Relaxed point defects in PbSnO3 (R-3)

Each is one defect in a periodic cell, named by the atoms that it adds and removes. Nearby atoms may have rearranged, and its site needn't be the most stable one. Unless it was free, the lattice is the bulk crystal's, which may come from another functional.

One interstitial Sn atom (O36Pb12Sn13, charge +3, atomic moments summing to 0.5 μB), loosely relaxed in r2SCAN+rVV10:
61
Lattice="-2.7174 -7.8444 6.4071 -8.1521 1.5689 6.4071 -8.1521 -1.5689 -6.4071" pbc="T T T"
Pb -8.116 -1.517 -4.128
Pb -8.065 -4.622 -2.328
O -10.196 -4.784 -1.291
O -12.672 -2.958 -1.203
O -9.829 -1.72 -1.201
O -7.16 -2.982 -1.124
O -4.427 -1.69 -1.019
Sn -10.897 -3.14 -0.226
Sn -5.468 -3.112 0.016
Sn -13.579 -1.557 0.043
Sn -10.874 -6.261 0.087
Sn -8.175 -1.582 0.052
Sn -2.705 -1.53 0.101
O -11.621 -4.632 1.028
O -14.363 0.049 1.047
O -11.878 -7.683 1.122
O -9.11 -6.433 1.052
O -6.181 -4.724 1.066
O -3.626 -3.17 1.116
O -9.22 -3.07 1.081
O -11.812 -1.748 1.091
O -14.554 -2.982 1.229
O -6.453 -1.76 1.198
O -0.966 -1.692 1.181
O -8.879 0.002 1.184
O -3.432 0.036 1.175
Pb -8.088 -4.829 2.234
Pb -13.546 -4.755 2.301
Pb -5.426 0.004 2.285
Pb -10.853 0.161 2.324
Pb -10.719 -2.874 3.088
Pb -2.798 -4.791 3.274
Pb -13.591 -7.825 4.122
Pb -8.135 -7.891 4.176
Pb -5.62 -3.06 4.156
O -15.605 -7.877 5.211
O -18.087 -6.059 5.152
O -4.385 -4.863 5.184
O -15.289 -4.833 5.154
O -10.125 -7.88 5.296
O -4.672 -7.901 5.289
O -12.599 -6.16 5.324
O -7.154 -6.119 5.263
O -12.662 -3.119 5.348
O -7.161 -0.226 5.309
O -9.931 -4.712 5.402
O -7.434 -3.139 5.407
O -9.942 -1.57 5.453
Sn -16.314 -6.273 6.272
Sn -10.863 -6.337 6.401
Sn -5.412 -6.287 6.355
Sn -13.627 -4.731 6.368
Sn -10.865 -3.157 6.418
Sn -8.111 -4.759 6.476
Sn -8.112 -1.561 6.53
O -9.14 -6.169 7.535
O -14.648 -6.089 7.471
O -6.369 -4.856 7.532
O -11.779 -4.713 7.474
O -9.075 -3.161 7.557
Pb -10.851 -6.456 10.573

One interstitial Sn atom (O36Pb12Sn13, charge +1, atomic moments summing to 0.6 μB), loosely relaxed in r2SCAN+rVV10:
61
Lattice="-2.7174 -7.8444 6.4071 -8.1521 1.5689 6.4071 -8.1521 -1.5689 -6.4071" pbc="T T T"
Pb -8.37 -1.627 -4.17
Pb -8.08 -4.745 -2.143
O -12.476 -3.028 -1.323
O -10.068 -4.722 -1.073
O -9.856 -1.669 -0.986
O -4.516 -1.741 -1.043
O -7.213 -3.077 -0.879
Sn -13.54 -1.592 -0.386
Sn -2.711 -1.622 -0.058
Sn -10.837 -6.324 -0.029
Sn -10.866 -3.167 0.001
Sn -5.433 -3.168 0.157
Sn -8.148 -1.593 0.2
O -11.864 -7.773 0.983
O -14.449 -2.976 0.957
O -11.991 -1.722 1.031
O -14.303 -0.161 1.048
O -3.355 -0.005 1.039
O -11.656 -4.761 1.074
O -9.167 -6.518 1.191
O -3.645 -2.987 1.19
O -9.242 -2.983 1.283
O -6.383 -1.721 1.289
O -8.796 0.022 1.303
O -6.122 -4.72 1.359
Pb -13.621 -4.872 2.138
Pb -5.278 0.044 2.245
Pb -8.22 -4.771 2.335
Pb -10.795 -0.021 2.374
Sn -13.709 -1.556 2.671
Pb -5.389 -3.222 3.996
Pb -8.253 -7.905 4.202
Pb -13.415 -7.799 4.215
Pb -10.959 -3.226 4.178
O -7.15 -0.206 5.048
O -4.734 -7.95 5.089
O -4.347 -4.931 5.119
O -15.506 -7.77 5.169
O -7.182 -6.175 5.165
O -7.381 -3.183 5.158
O -9.909 -1.499 5.212
O -17.946 -6.154 5.271
O -9.877 -4.896 5.295
O -10.157 -7.897 5.394
O -12.584 -6.132 5.445
O -15.251 -4.82 5.446
O -12.853 -3.168 5.444
Sn -5.395 -6.34 6.202
Sn -8.115 -1.595 6.245
Sn -8.114 -4.728 6.337
Sn -16.258 -6.297 6.442
Sn -10.826 -6.284 6.5
Sn -13.552 -4.718 6.621
O -6.345 -4.913 7.365
O -9.081 -0.176 7.388
O -9.054 -6.12 7.546
O -8.74 -3.123 7.478
O -14.58 -6.193 7.663
O -11.775 -4.857 7.68
Pb -10.687 -3.088 8.678
Pb -10.846 -6.199 10.434

O in place of one Pb atom (O37Pb11Sn12, charge +2), loosely relaxed in r2SCAN+rVV10:
60
Lattice="-2.7174 -7.8444 6.4071 -8.1521 1.5689 6.4071 -8.1521 -1.5689 -6.4071" pbc="T T T"
O -7.814 -2.149 -4.771
Pb -8.203 -4.603 -2.152
O -12.442 -3.024 -1.178
O -4.511 -1.789 -1.216
O -9.953 -7.726 -0.986
O -10.045 -4.765 -0.888
O -7.218 -3.039 -0.932
O -9.846 -1.727 -0.95
Sn -13.543 -1.687 -0.107
Sn -2.812 -1.506 -0.139
Sn -5.424 -3.156 0.048
Sn -10.836 -3.168 0.129
Sn -10.924 -6.308 0.211
Sn -8.136 -1.565 0.188
O -14.556 -3.146 0.904
O -3.48 -0.012 1.039
O -3.605 -2.964 1.081
O -11.929 -1.721 1.173
O -6.345 -1.702 1.218
O -14.646 -0.262 1.16
O -12.085 -7.564 1.261
O -9.159 -6.528 1.308
O -11.617 -4.67 1.296
O -6.109 -4.705 1.257
O -8.865 0.039 1.265
O -9.16 -2.954 1.355
Pb -13.703 -4.791 2.231
Pb -5.402 0.09 2.231
Pb -8.118 -4.742 2.328
Pb -10.894 -0.01 2.279
Pb -8.348 -7.915 4.075
Pb -5.299 -3.16 4.077
Pb -13.494 -7.96 4.199
Pb -10.955 -3.131 4.156
O -7.459 -3.251 4.976
O -6.976 -0.274 4.974
O -4.745 -7.821 5.175
O -7.204 -6.192 5.178
O -9.941 -4.91 5.168
O -9.845 -1.287 5.249
O -4.402 -4.819 5.287
O -12.884 -3.178 5.337
O -10.178 -7.893 5.374
O -15.596 -7.826 5.418
O -12.684 -6.199 5.363
O -15.362 -4.769 5.367
Sn -8.038 -1.64 6.089
Sn -8.193 -4.741 6.266
Sn -10.909 -6.287 6.407
Sn -16.349 -6.221 6.41
Sn -5.461 -6.249 6.351
Sn -13.617 -4.728 6.489
O -8.599 0.328 7.083
O -8.898 -3.066 7.292
O -6.522 -4.838 7.425
O -9.181 -6.064 7.516
O -11.851 -4.841 7.546
O -14.67 -6.146 7.611
Pb -10.747 -3.143 8.567
Pb -10.851 -6.236 10.558

O in place of one Pb atom (O37Pb11Sn12, charge -2), loosely relaxed in r2SCAN+rVV10:
60
Lattice="-2.7174 -7.8444 6.4071 -8.1521 1.5689 6.4071 -8.1521 -1.5689 -6.4071" pbc="T T T"
O -9.089 -2.816 -3.877
Pb -8.377 -4.56 -2.469
O -4.382 -1.746 -1.385
O -7.233 -2.989 -1.287
O -10.188 -4.709 -0.964
O -9.95 -1.735 -1.042
O -9.919 -7.752 -0.816
O -12.657 -2.984 -0.818
Sn -5.448 -3.159 -0.304
Sn -8.147 -1.569 -0.095
Sn -2.769 -1.544 -0.066
Sn -10.85 -3.134 0.16
Sn -10.855 -6.263 0.282
Sn -13.561 -1.511 0.382
O -6.1 -4.686 0.909
O -3.768 -3.072 0.873
O -6.353 -1.702 0.901
O -3.589 -0.009 1.008
O -8.802 0.056 1.008
O -9.043 -2.938 1.18
O -9.023 -6.36 1.274
O -14.608 -3.054 1.335
O -12.108 -7.388 1.398
O -11.491 -4.622 1.421
O -1.288 -2.102 1.369
O -11.736 -1.711 1.378
O -13.955 0.119 1.516
Pb -5.545 0.017 2.082
Pb -7.92 -4.631 2.234
Pb -10.7 0.14 2.26
Pb -13.597 -4.92 2.37
Pb -8.292 -7.926 3.823
Pb -10.793 -3.021 4.013
Pb -13.646 -8.061 4.067
Pb -5.252 -3.044 4.263
O -9.811 -4.899 4.966
O -12.885 -3.183 4.971
O -10.214 -7.916 5.053
O -12.633 -6.218 5.082
O -7.026 -6.094 5.109
O -15.33 -4.98 5.235
O -7.324 -3.057 5.228
O -9.757 -1.298 5.271
O -15.56 -7.926 5.44
O -4.549 -7.808 5.426
O -4.37 -4.767 5.374
O -7.155 0.004 5.642
Sn -10.86 -6.29 6.119
Sn -13.577 -4.727 6.204
Sn -8.132 -4.743 6.182
Sn -5.415 -6.219 6.445
Sn -16.232 -6.284 6.529
Sn -8.095 -1.591 6.482
O -11.772 -4.792 7.208
O -9.146 -6.194 7.252
O -8.973 -3.243 7.329
O -6.575 -4.869 7.498
O -14.422 -6.027 7.57
Pb -10.907 -3.134 8.453
Pb -10.734 -6.236 10.768

O in place of one Pb atom (O37Pb11Sn12, charge -4), loosely relaxed in r2SCAN+rVV10:
60
Lattice="-2.7174 -7.8444 6.4071 -8.1521 1.5689 6.4071 -8.1521 -1.5689 -6.4071" pbc="T T T"
O -8.148 -1.586 -3.398
Pb -6.21 -0.738 -2.854
Pb -8.44 -3.705 -2.728
O -6.993 -2.692 -1.16
O -9.743 -2.036 -1.168
O -10.254 -4.773 -1.103
O -4.336 -1.731 -1.079
O -12.654 -3.064 -1.031
Sn -10.867 -3.223 0.05
Sn -5.395 -3.062 0.022
Sn -13.565 -1.537 0.046
Sn -10.873 -6.302 0.094
Sn -2.697 -1.585 0.1
Sn -8.173 -1.539 0.12
O -6.207 -4.674 1.017
O -9.075 -6.482 1.117
O -11.755 -1.711 1.096
O -8.997 0.054 1.141
O -12.029 -7.484 1.24
O -14.568 -2.982 1.226
O -9.091 -3.042 1.207
O -6.425 -1.641 1.215
O -3.431 0.023 1.215
O -13.895 0.057 1.246
O -11.575 -4.703 1.289
O -3.757 -3.008 1.26
O -1.145 -2.005 1.312
Pb -11.022 0.116 2.228
Pb -8.077 -4.838 2.253
Pb -5.39 0.115 2.324
Pb -13.676 -4.79 2.382
Pb -12.58 -8.15 3.552
Pb -10.843 -3.076 4.121
Pb -5.434 -3.153 4.193
O -15.776 -7.94 5.089
O -12.506 -5.933 5.074
O -15.311 -4.873 5.116
O -10.465 -7.818 5.222
O -7.089 -6.057 5.222
O -9.863 -4.805 5.231
O -12.823 -3.028 5.216
O -4.431 -4.85 5.261
O -7.395 -3.108 5.32
O -9.853 -1.433 5.298
O -4.595 -7.868 5.42
O -18.119 -6.21 5.376
O -7.219 -0.143 5.422
Sn -16.229 -6.307 6.23
Sn -13.62 -4.645 6.208
Sn -5.454 -6.259 6.398
Sn -10.945 -6.206 6.351
Sn -8.142 -4.763 6.353
Sn -8.162 -1.598 6.511
O -14.495 -6.061 7.402
O -9.196 -6.178 7.467
O -11.889 -4.757 7.463
O -8.884 -3.241 7.544
O -6.503 -4.885 7.602
Pb -10.823 -3.164 8.693
Pb -10.854 -6.328 10.657

O in place of one Pb atom (O37Pb11Sn12, charge +1, atomic moments summing to 0.9 μB), loosely relaxed in r2SCAN+rVV10:
60
Lattice="-2.7174 -7.8444 6.4071 -8.1521 1.5689 6.4071 -8.1521 -1.5689 -6.4071" pbc="T T T"
O -8.006 -2.036 -4.728
Pb -8.199 -4.536 -2.278
O -12.488 -3.021 -1.244
O -7.16 -2.991 -1.056
O -9.818 -1.744 -1.098
O -4.464 -1.724 -1.142
O -10.098 -4.775 -1.048
Sn -13.554 -1.7 -0.135
Sn -10.833 -3.163 0.003
Sn -5.411 -3.143 0.017
Sn -2.783 -1.506 -0.011
Sn -10.92 -6.301 0.143
Sn -8.131 -1.572 0.092
O -14.513 -3.121 0.971
O -9.108 -6.47 1.139
O -3.637 -2.973 1.142
O -11.909 -1.698 1.085
O -6.127 -4.708 1.156
O -11.587 -4.645 1.199
O -9.148 -2.98 1.203
O -6.377 -1.717 1.177
O -14.904 -0.321 1.228
O -8.898 0.009 1.175
O -3.433 -0.012 1.194
O -12.016 -7.525 1.312
Pb -10.907 0.013 2.209
Pb -13.594 -4.773 2.268
Pb -8.13 -4.731 2.27
Pb -5.446 0.034 2.281
Pb -13.424 -7.944 4.076
Pb -8.261 -7.876 4.126
Pb -5.357 -3.222 4.081
Pb -10.861 -3.108 4.167
O -7.448 -3.258 5.112
O -7.108 -0.227 5.137
O -15.281 -4.75 5.181
O -10.153 -7.866 5.318
O -4.665 -7.828 5.349
O -12.624 -6.16 5.273
O -7.182 -6.226 5.323
O -9.915 -4.863 5.251
O -4.435 -4.858 5.286
O -12.808 -3.134 5.291
O -15.694 -7.84 5.378
O -18.116 -6.186 5.368
O -9.844 -1.311 5.38
Sn -16.296 -6.132 6.24
Sn -8.05 -1.676 6.23
Sn -10.899 -6.284 6.397
Sn -8.176 -4.756 6.372
Sn -13.582 -4.699 6.397
Sn -5.431 -6.25 6.472
O -8.873 -3.097 7.449
O -14.655 -6.132 7.476
O -11.879 -4.867 7.543
O -6.5 -4.836 7.539
O -9.2 -6.099 7.559
O -8.758 0.021 7.557
Pb -10.806 -3.178 8.629
Pb -10.912 -6.265 10.556

O in place of one Pb atom (O37Pb11Sn12, charge -1, atomic moments summing to 0.8 μB), loosely relaxed in r2SCAN+rVV10:
60
Lattice="-2.7174 -7.8444 6.4071 -8.1521 1.5689 6.4071 -8.1521 -1.5689 -6.4071" pbc="T T T"
O -8.987 -2.778 -3.998
Pb -8.301 -4.764 -2.232
O -4.435 -1.781 -1.388
O -7.232 -3.063 -1.209
O -9.926 -1.78 -1.077
O -9.913 -7.726 -0.857
O -10.169 -4.748 -0.935
O -12.628 -2.979 -0.876
Sn -5.432 -3.17 -0.225
Sn -8.154 -1.592 -0.073
Sn -2.82 -1.505 -0.15
Sn -10.851 -3.144 0.155
Sn -10.879 -6.286 0.3
Sn -13.549 -1.505 0.309
O -3.695 -3.028 0.911
O -6.355 -1.705 0.93
O -6.058 -4.692 1.002
O -8.822 0.031 1.023
O -3.585 -0.007 1.001
O -14.608 -3.04 1.247
O -9.06 -2.956 1.193
O -1.096 -1.76 1.202
O -9.044 -6.377 1.274
O -11.751 -1.713 1.335
O -12.099 -7.476 1.369
O -11.523 -4.634 1.407
O -14.024 0.08 1.469
Pb -5.533 0.02 2.109
Pb -13.626 -4.861 2.334
Pb -7.948 -4.646 2.266
Pb -10.726 0.117 2.254
Pb -8.316 -7.917 3.845
Pb -10.814 -3.041 4.036
Pb -13.612 -8.041 4.082
Pb -5.243 -3.061 4.242
O -9.839 -4.902 5.019
O -12.877 -3.189 5.046
O -10.221 -7.933 5.077
O -12.639 -6.192 5.125
O -7.072 -6.107 5.135
O -7.353 -3.104 5.169
O -4.602 -7.785 5.344
O -15.358 -4.9 5.287
O -9.762 -1.263 5.278
O -15.55 -7.881 5.403
O -4.383 -4.758 5.376
O -7.117 -0.018 5.516
Sn -10.865 -6.311 6.162
Sn -8.147 -4.739 6.214
Sn -13.568 -4.725 6.265
Sn -5.436 -6.21 6.421
Sn -8.054 -1.601 6.371
Sn -16.258 -6.298 6.543
O -9.16 -6.172 7.306
O -11.775 -4.824 7.283
O -8.961 -3.166 7.339
O -6.566 -4.848 7.502
O -14.455 -6.043 7.559
Pb -10.906 -3.171 8.478
Pb -10.747 -6.208 10.724

O in place of one Pb atom (O37Pb11Sn12, charge -3, atomic moments summing to 0.9 μB), loosely relaxed in r2SCAN+rVV10:
60
Lattice="-2.7174 -7.8444 6.4071 -8.1521 1.5689 6.4071 -8.1521 -1.5689 -6.4071" pbc="T T T"
O -8.142 -1.691 -3.446
Pb -6.225 -0.992 -2.764
Pb -8.516 -3.861 -2.676
O -7.017 -2.728 -1.214
O -9.752 -2.047 -1.164
O -4.39 -1.729 -1.18
O -10.261 -4.762 -1.065
O -9.962 -7.779 -0.958
O -12.678 -3.051 -0.928
Sn -5.413 -3.091 -0.027
Sn -10.877 -6.293 0.145
Sn -10.868 -3.212 0.098
Sn -8.188 -1.552 0.101
Sn -2.713 -1.562 0.056
Sn -13.566 -1.537 0.174
O -6.194 -4.689 0.967
O -8.98 0.078 1.049
O -6.418 -1.635 1.135
O -3.486 0.021 1.15
O -9.062 -6.46 1.151
O -9.071 -3.035 1.221
O -3.774 -2.993 1.16
O -11.734 -1.709 1.179
O -12.045 -7.502 1.262
O -11.558 -4.7 1.338
O -14.608 -2.95 1.341
O -1.222 -2.015 1.363
O -13.778 0.104 1.403
Pb -10.971 0.175 2.222
Pb -8.027 -4.834 2.277
Pb -5.431 0.113 2.261
Pb -13.687 -4.821 2.417
Pb -12.597 -8.187 3.523
Pb -10.813 -3.036 4.07
Pb -5.415 -3.112 4.243
O -12.499 -5.967 4.996
O -10.432 -7.854 5.127
O -15.313 -4.875 5.087
O -12.828 -3.027 5.139
O -15.784 -7.935 5.238
O -7.068 -6.003 5.166
O -9.838 -4.792 5.161
O -4.419 -4.817 5.304
O -9.842 -1.388 5.3
O -4.601 -7.848 5.403
O -7.379 -3.048 5.358
O -7.226 -0.076 5.565
Sn -13.593 -4.652 6.141
Sn -16.221 -6.258 6.286
Sn -10.916 -6.206 6.251
Sn -8.139 -4.736 6.32
Sn -5.463 -6.24 6.383
Sn -8.18 -1.572 6.571
O -9.186 -6.199 7.376
O -14.461 -6.017 7.385
O -11.859 -4.756 7.364
O -8.913 -3.247 7.54
O -6.527 -4.899 7.598
Pb -10.876 -3.167 8.633
Pb -10.81 -6.32 10.706

Pb in place of one O atom (O35Pb13Sn12, charge +2), loosely relaxed in r2SCAN+rVV10:
60
Lattice="-2.7174 -7.8444 6.4071 -8.1521 1.5689 6.4071 -8.1521 -1.5689 -6.4071" pbc="T T T"
Pb -7.677 -1.451 -4.541
Pb -10.538 -2.958 -3.418
Pb -7.902 -4.696 -2.19
O -12.459 -2.94 -1.277
O -10.035 -4.609 -1.218
O -9.808 -1.668 -1.106
O -4.447 -1.734 -1.136
O -7.093 -3.001 -0.995
Sn -2.656 -1.557 -0.218
Sn -13.499 -1.506 -0.188
Sn -10.795 -6.235 -0.144
Sn -10.816 -3.1 0.025
Sn -5.363 -3.109 0.121
Sn -8.089 -1.552 0.083
O -11.73 -7.74 0.934
O -11.569 -4.715 1.032
O -14.498 -2.905 0.979
O -0.911 -1.623 0.986
O -9.125 -6.463 1.061
O -11.866 -1.681 1.079
O -3.306 -0.03 1.106
O -9.126 -2.964 1.186
O -3.542 -2.868 1.2
O -6.348 -1.661 1.21
O -8.82 0.032 1.185
O -6.086 -4.661 1.306
Pb -13.548 -4.641 2.137
Pb -5.402 0.122 2.243
Pb -8.181 -4.751 2.27
Pb -10.823 -0.034 2.273
Pb -5.436 -3.153 4.049
Pb -13.341 -7.667 4.135
Pb -8.161 -7.849 4.157
Pb -10.912 -3.21 4.171
O -15.4 -7.789 5.11
O -4.703 -7.819 5.104
O -17.929 -6.026 5.072
O -4.382 -4.839 5.15
O -7.095 -0.132 5.098
O -7.356 -3.165 5.198
O -9.824 -1.457 5.187
O -10.087 -7.837 5.328
O -7.153 -6.179 5.298
O -9.825 -4.832 5.31
O -12.537 -6.036 5.352
O -15.214 -4.8 5.371
O -12.77 -3.119 5.458
Sn -16.253 -6.306 6.315
Sn -5.352 -6.261 6.3
Sn -8.067 -1.55 6.265
Sn -10.807 -6.256 6.435
Sn -8.075 -4.688 6.399
Sn -13.542 -4.681 6.578
O -6.31 -4.851 7.473
O -8.748 -3.07 7.496
O -14.572 -6.165 7.578
O -9.106 -6.033 7.594
O -11.787 -4.881 7.647
Pb -10.693 -3.203 8.649
Pb -10.839 -6.215 10.403

Pb in place of one O atom (O35Pb13Sn12, charge +4), loosely relaxed in r2SCAN+rVV10:
60
Lattice="-2.7174 -7.8444 6.4071 -8.1521 1.5689 6.4071 -8.1521 -1.5689 -6.4071" pbc="T T T"
Pb -9.102 -1.627 -3.944
Pb -7.938 -4.472 -2.51
O -9.991 -4.775 -1.391
O -12.54 -3.152 -1.441
O -9.802 -1.67 -1.261
O -7.072 -2.85 -1.18
O -4.49 -1.605 -0.957
Sn -10.868 -6.298 -0.285
Sn -10.785 -3.206 -0.299
Sn -13.527 -1.798 -0.348
Sn -8.131 -1.549 0.023
Sn -5.47 -3.128 0.09
Sn -2.723 -1.621 0.077
O -9.044 -6.624 0.724
O -11.847 -1.732 0.786
O -11.459 -4.742 0.895
O -11.653 -7.73 0.965
O -9.173 -3.027 0.978
O -6.358 -4.744 1.102
O -14.478 -2.872 1.099
O -1.014 -1.835 1.217
O -6.482 -1.743 1.233
O -8.942 -0.056 1.196
O -3.796 -2.908 1.273
O -3.071 0.014 1.417
Pb -8.789 -8.586 1.832
Pb -8.37 -4.761 2.084
Pb -10.941 -0.148 2.09
Pb -13.353 -4.613 2.156
Pb -5.33 -0.116 2.368
Pb -5.662 -3.323 4.051
Pb -13.503 -7.62 4.23
Pb -10.805 -3.224 4.35
Pb -8.148 -7.73 4.542
O -18.098 -6.116 4.832
O -14.995 -4.736 4.865
O -15.719 -7.941 5.016
O -4.493 -4.932 5.14
O -4.819 -7.894 5.304
O -7.217 -0.161 5.261
O -10.114 -7.731 5.441
O -12.522 -6.064 5.433
O -9.876 -1.459 5.373
Sn -16.236 -6.079 5.526
O -7.412 -3.23 5.468
O -12.75 -3.11 5.482
O -7.22 -6.172 5.614
O -9.862 -4.756 5.668
Sn -5.349 -6.273 6.452
Sn -13.584 -4.686 6.511
Sn -8.126 -1.608 6.478
Sn -10.859 -6.226 6.668
Sn -8.117 -4.686 6.786
O -14.876 -6.32 7.182
O -6.26 -4.878 7.686
O -12.031 -4.969 7.832
O -9.155 -6.136 7.857
O -8.724 -3.055 7.852
Pb -10.871 -3.087 8.779
Pb -11.104 -6.439 10.407

Pb in place of one O atom (O35Pb13Sn12, charge -2), loosely relaxed in r2SCAN+rVV10:
60
Lattice="-2.7174 -7.8444 6.4071 -8.1521 1.5689 6.4071 -8.1521 -1.5689 -6.4071" pbc="T T T"
Pb -8.96 -1.685 -3.935
Pb -7.961 -4.803 -2.141
O -12.471 -2.939 -1.385
O -10.033 -4.719 -1.203
O -9.795 -1.618 -1.122
O -4.54 -1.629 -1.096
O -7.22 -3.022 -0.963
Sn -10.79 -3.129 -0.153
Sn -13.558 -1.651 -0.183
Sn -2.75 -1.56 -0.128
Sn -10.812 -6.27 -0.012
Sn -5.448 -3.089 0.054
Sn -8.157 -1.512 0.128
O -14.496 -3.405 0.604
O -11.724 -1.736 0.938
O -11.621 -4.665 0.98
O -3.417 0.038 1.013
O -11.9 -7.631 1.096
O -3.692 -2.936 1.122
O -9.152 -6.287 1.178
O -9.166 -2.97 1.161
O -6.403 -1.673 1.232
O -6.105 -4.623 1.301
O -8.829 0.069 1.261
Pb -13.578 -4.695 2.094
Pb -8.177 -4.639 2.325
Pb -14.197 -0.641 2.335
Pb -5.322 0.066 2.253
Pb -10.944 -0.143 2.377
Pb -8.289 -7.665 4.117
Pb -11.023 -3.257 4.131
Pb -5.438 -3.151 4.068
Pb -13.606 -7.658 4.22
O -7.585 -3.205 4.978
O -7.173 -0.209 4.991
O -10.011 -1.483 5.13
O -15.593 -7.794 5.206
O -4.69 -7.842 5.157
O -7.062 -6.006 5.19
O -4.346 -4.84 5.166
O -9.897 -4.894 5.252
O -10.174 -7.828 5.354
O -17.979 -6.156 5.358
O -12.59 -6.042 5.416
O -12.928 -3.132 5.36
O -15.317 -4.89 5.537
Sn -8.186 -1.597 6.129
Sn -5.381 -6.237 6.293
Sn -8.129 -4.687 6.327
Sn -10.856 -6.245 6.488
Sn -13.574 -4.67 6.616
Sn -16.313 -6.377 6.682
O -9.16 -0.233 7.32
O -8.877 -3.106 7.391
O -9.072 -6.091 7.521
O -6.403 -4.836 7.462
O -11.749 -4.737 7.61
O -14.454 -6.089 7.759
Pb -10.734 -3 8.646
Pb -10.831 -6.176 10.477

Pb in place of one O atom (O35Pb13Sn12, charge -4), loosely relaxed in r2SCAN+rVV10:
60
Lattice="-2.7174 -7.8444 6.4071 -8.1521 1.5689 6.4071 -8.1521 -1.5689 -6.4071" pbc="T T T"
Pb -8.56 -1.638 -3.986
Pb -7.987 -4.863 -2.229
O -12.389 -2.74 -1.474
O -10.136 -4.649 -1.27
O -9.653 -1.668 -1.28
O -7.107 -3.074 -1.01
O -4.515 -1.611 -0.995
Sn -10.77 -3.031 -0.216
Sn -13.543 -1.5 -0.221
Sn -10.879 -6.171 -0.065
Sn -2.728 -1.512 -0.006
Sn -5.393 -3.123 0.131
Sn -8.077 -1.562 0.054
O -11.569 -1.491 0.792
O -11.86 -7.607 1.042
O -11.613 -4.526 0.963
O -9.226 -6.228 1.124
O -9.114 -2.987 1.085
O -3.658 -2.895 1.227
O -6.394 -1.715 1.238
O -8.778 -0.034 1.239
O -3.361 0.062 1.173
O -6.101 -4.637 1.352
Pb -13.567 -4.616 2.094
Pb -8.2 -4.642 2.325
Pb -10.88 -0.052 2.384
Pb -5.359 0.075 2.351
Pb -13.905 -1.389 2.661
Pb -8.239 -7.825 4.02
Pb -13.55 -7.685 4.108
Pb -11 -3.19 4.147
Pb -5.583 -2.982 4.34
O -15.648 -7.841 4.843
O -7.94 -3.252 4.883
O -7.222 -0.193 4.962
O -18.11 -5.975 5.113
O -4.745 -7.798 5.237
O -7.161 -6.082 5.236
O -4.493 -4.766 5.235
O -10.053 -1.408 5.198
O -10.111 -7.83 5.327
O -10.015 -4.913 5.323
O -12.672 -6.155 5.538
O -15.265 -4.868 5.513
O -12.782 -3.178 5.526
Sn -8.188 -1.606 6.107
Sn -8.223 -4.705 6.349
Sn -5.452 -6.206 6.369
Sn -10.889 -6.3 6.52
O -6.201 -2.145 6.543
Sn -16.421 -6.348 6.552
Sn -13.589 -4.711 6.7
O -9.062 -0.189 7.345
O -6.535 -4.877 7.516
O -8.859 -3.063 7.451
O -9.141 -6.081 7.593
O -11.786 -4.844 7.734
O -14.538 -6.04 7.892
Pb -10.752 -3.02 8.745
Pb -10.937 -6.163 10.44

Pb in place of one O atom (O35Pb13Sn12, charge +3, atomic moments summing to 0.5 μB), loosely relaxed in r2SCAN+rVV10:
60
Lattice="-2.7174 -7.8444 6.4071 -8.1521 1.5689 6.4071 -8.1521 -1.5689 -6.4071" pbc="T T T"
Pb -7.689 -1.463 -4.593
Pb -10.624 -2.998 -3.403
Pb -7.892 -4.606 -2.245
O -12.416 -3.013 -1.339
O -10.006 -4.649 -1.206
O -9.797 -1.682 -1.123
O -4.438 -1.72 -1.124
O -7.077 -2.971 -1.006
Sn -13.46 -1.641 -0.255
Sn -2.655 -1.553 -0.199
Sn -10.814 -6.252 -0.12
Sn -10.768 -3.13 0.019
Sn -5.357 -3.096 0.118
Sn -8.079 -1.536 0.08
O -11.759 -7.728 1.003
O -9.111 -6.489 1.045
O -11.554 -4.714 1.039
O -14.49 -2.892 1
O -11.862 -1.692 1.021
O -0.922 -1.618 1.028
O -3.326 -0.034 1.125
O -9.1 -2.963 1.184
O -3.545 -2.872 1.221
O -6.344 -1.653 1.214
O -8.833 0.038 1.172
O -6.095 -4.66 1.282
Pb -13.531 -4.653 2.164
Pb -10.849 -0.021 2.227
Pb -5.423 0.13 2.237
Pb -8.176 -4.759 2.268
Pb -5.47 -3.248 4.026
Pb -8.153 -7.843 4.156
Pb -13.377 -7.676 4.169
Pb -10.884 -3.182 4.161
O -4.697 -7.813 5.139
O -17.958 -6.102 5.137
O -15.492 -7.804 5.222
O -4.378 -4.87 5.17
O -7.35 -3.143 5.225
O -9.808 -1.432 5.197
O -7.106 -0.077 5.183
O -10.088 -7.828 5.316
O -7.154 -6.164 5.307
O -12.537 -6.038 5.339
O -9.825 -4.809 5.318
O -15.156 -4.744 5.263
O -12.731 -3.094 5.461
Sn -16.208 -6.173 6.213
Sn -5.372 -6.267 6.334
Sn -8.08 -1.545 6.303
Sn -10.802 -6.25 6.422
Sn -8.076 -4.679 6.41
Sn -13.51 -4.653 6.55
O -14.597 -6.147 7.505
O -6.317 -4.846 7.495
O -8.741 -3.068 7.525
O -9.114 -6.029 7.596
O -11.791 -4.891 7.649
Pb -10.691 -3.222 8.652
Pb -10.878 -6.24 10.397
